Relaxed point defects in Sr2FeMnO6 (Fm-3m)

Each is one defect in a periodic cell, named by the atoms that it adds and removes. Nearby atoms may have rearranged, and its site needn't be the most stable one. Unless it was free, the lattice is the bulk crystal's, which may come from another functional.

One O vacancy (Fe6Mn6O35Sr12, net moment 44 μB), relaxed in r2SCAN:
59
Lattice="7.6439 -3.822 3.822 7.6439 3.822 -3.822 -3.822 3.822 7.6439" pbc="T T T"
Sr 6.586 1.93 -1.93
Sr 10.41 1.853 -1.853
Fe 0.757 0.003 -0.003
Mn 4.822 0.006 -0.006
O 6.557 0.012 -0.012
Fe 8.544 0.001 -0.001
O 10.438 -0.005 0.005
Mn 12.301 0.006 -0.006
O 14.184 -0.005 0.005
O 4.51 1.841 -0.003
O 8.493 1.925 -0.013
Fe 4.649 3.825 -0.012
O 6.585 3.78 -0.047
Mn 8.509 3.812 0.003
Sr 10.403 -1.85 1.85
O 0.994 0.004 1.834
O 4.527 0.004 1.823
Sr 6.588 -1.924 1.924
O 8.477 -0.007 1.912
O 12.315 -0.011 1.928
Sr 6.594 1.933 1.928
Sr 10.407 1.926 1.927
O 4.668 3.83 1.896
O 8.498 3.83 1.874
Sr 2.756 1.991 1.976
O 8.633 -1.986 3.817
O 4.667 -1.931 3.826
O 2.754 0.012 3.842
Fe 4.659 -0.007 3.812
O 6.583 -0.047 3.775
Mn 8.496 0.013 3.809
O 10.396 0.029 3.815
O 0.846 1.926 3.814
O 4.676 1.948 3.814
O 8.486 1.875 3.81
O 12.31 1.932 3.829
Fe 0.827 3.834 3.819
Mn 4.687 3.819 3.832
O 6.576 3.802 3.81
Fe 8.481 3.832 3.829
O 4.816 5.81 3.818
O 2.763 3.869 3.864
Sr 6.57 -1.895 5.74
O 8.488 -0.007 5.712
Sr -1.066 1.846 5.653
Sr 2.772 1.893 5.711
Sr 6.585 1.895 5.718
Sr 10.392 1.904 5.717
O 4.671 3.835 5.719
O 4.664 0.012 5.769
O 0.688 3.825 5.803
O 8.489 3.818 5.753
Mn 4.674 0.013 7.631
O 6.574 0.007 7.615
O 0.705 1.999 7.64
O 2.761 0.047 7.691
O 4.655 1.91 7.651
O 8.493 1.894 7.655
O 4.811 0.005 9.63
